Relaxed structures: Fd-3m YNi2(100) on I41md NbAs(001)

1 cell of YNi2(100) on 2 of NbAs(001), with [01-1] along [1-10]; the film is strained by −2.7% and −2.7% in the plane and +2.8% along its normal. The learned potential PET-MAD placed the film on the substrate, for up to three pairs of terminations. DFT then relaxed up to 6 Å on each side of the interface, with the rest of the substrate held and the rest of the film rigid, and the same atoms of each slab alone.

The interface (8 As, 8 Nb, 14 Ni and 7 Y atoms), relaxed in r2SCAN+rVV10:
37
Lattice="3.4535 3.4535 0 -3.4535 3.4535 0 0 0 38.4" pbc="T T F"
As -1.729 5.173 7.579
As 1.724 5.173 7.579
Nb 0 3.447 8.504
Nb 0 6.901 8.504
As 0.001 1.72 10.503
As 0.001 5.173 10.503
Nb -1.725 3.448 11.476
Nb 1.728 3.448 11.476
As 0.002 0.003 13.429
As -0.001 3.45 13.429
Nb -1.722 5.181 14.384
Nb 1.722 5.18 14.384
As -1.726 3.456 16.371
As 1.727 3.454 16.369
Nb -0.001 1.728 17.162
Nb 0.001 5.182 17.334
Ni 0.94 2.673 19.176
Ni 2.516 4.276 19.188
Y -1.727 3.47 19.543
Ni 0.821 4.366 20.893
Ni -0.827 6.033 20.894
Y 0.001 1.747 21.652
Ni -2.582 2.616 22.661
Ni -0.875 4.331 22.663
Y 1.725 3.475 23.531
Ni 0.861 0.884 24.465
Ni -0.865 2.611 24.467
Y -0.003 5.201 25.379
Ni -0.87 0.882 26.285
Ni 0.86 2.612 26.284
Y -1.731 3.476 27.162
Ni 2.574 2.621 28.136
Ni 0.868 4.328 28.133
Y -0.007 1.744 28.955
Ni -2.586 2.617 29.843
Ni -0.881 4.323 29.84
Y 1.72 3.468 30.933

The strained slab of Fd-3m YNi2(100) alone (14 Ni and 7 Y atoms), relaxed in r2SCAN+rVV10:
21
Lattice="3.4535 3.4535 0 -3.4535 3.4535 0 0 0 25.6" pbc="T T F"
Ni 0.867 2.634 6.948
Ni 2.567 4.334 6.948
Y -1.736 3.484 7.154
Ni 2.601 2.601 8.585
Ni 0.834 4.367 8.585
Y -0.009 1.757 9.367
Ni -2.602 2.618 10.346
Ni -0.87 4.35 10.346
Y 1.717 3.485 11.262
Ni 0.854 0.894 12.164
Ni -0.873 2.621 12.166
Y -0.011 5.211 13.078
Ni -0.877 0.892 13.984
Ni 0.853 2.622 13.982
Y -1.738 3.486 14.861
Ni 2.567 2.631 15.835
Ni 0.86 4.338 15.832
Y -0.015 1.754 16.654
Ni -2.594 2.628 17.541
Ni -0.888 4.333 17.538
Y 1.713 3.478 18.632

The interface (8 As, 8 Nb, 14 Ni and 7 Y atoms), relaxed in r2SCAN+rVV10:
37
Lattice="3.4535 3.4535 0 -3.4535 3.4535 0 0 0 36" pbc="T T F"
As -1.729 5.173 6.578
As 1.724 5.173 6.578
Nb 0 3.447 7.502
Nb 0 6.901 7.502
As 0.001 1.72 9.501
As 0.001 5.173 9.501
Nb -1.725 3.448 10.474
Nb 1.728 3.448 10.474
As 0.003 3.449 12.428
As 0 6.902 12.428
Nb -1.725 5.174 13.387
Nb 1.728 5.177 13.387
As 1.728 3.449 15.333
As -1.725 3.449 15.377
Nb 0.002 1.722 16.296
Nb 0.001 5.176 16.253
Y 1.727 3.45 18.168
Ni -2.569 2.615 18.758
Ni -0.882 4.283 18.758
Y 0.003 1.721 19.851
Ni 0.845 4.336 20.675
Ni -0.841 6.016 20.675
Y -1.724 3.448 21.625
Ni 0.87 2.59 22.5
Ni 2.588 4.307 22.5
Y 0.001 5.176 23.433
Ni -0.861 2.586 24.329
Ni -2.588 4.312 24.331
Y 1.726 3.448 25.245
Ni -2.58 2.595 26.133
Ni -0.875 4.301 26.136
Y 0.001 1.722 27.102
Ni 0.847 4.331 27.881
Ni -0.841 6.022 27.881
Y -1.726 3.448 29.267
Ni 0.872 2.587 29.525
Ni 2.593 4.312 29.527

The strained slab of Fd-3m YNi2(100) alone (14 Ni and 7 Y atoms), relaxed in r2SCAN+rVV10:
21
Lattice="3.4535 3.4535 0 -3.4535 3.4535 0 0 0 25.6" pbc="T T F"
Y 1.692 3.489 6.953
Ni -2.566 2.603 8.031
Ni -0.873 4.295 8.032
Y 0.007 1.72 8.94
Ni 2.585 2.598 9.737
Ni 0.881 4.302 9.741
Y -1.72 3.452 10.729
Ni 0.872 2.593 11.616
Ni 2.589 4.31 11.616
Y 0.004 5.181 12.52
Ni -0.861 2.589 13.429
Ni -2.588 4.316 13.431
Y 1.727 3.451 14.345
Ni -2.579 2.599 15.233
Ni -0.874 4.304 15.235
Y 0.001 1.725 16.201
Ni 0.848 4.334 16.98
Ni -0.84 6.025 16.98
Y -1.725 3.452 18.366
Ni -0.86 0.862 18.627
Ni 0.873 2.59 18.624
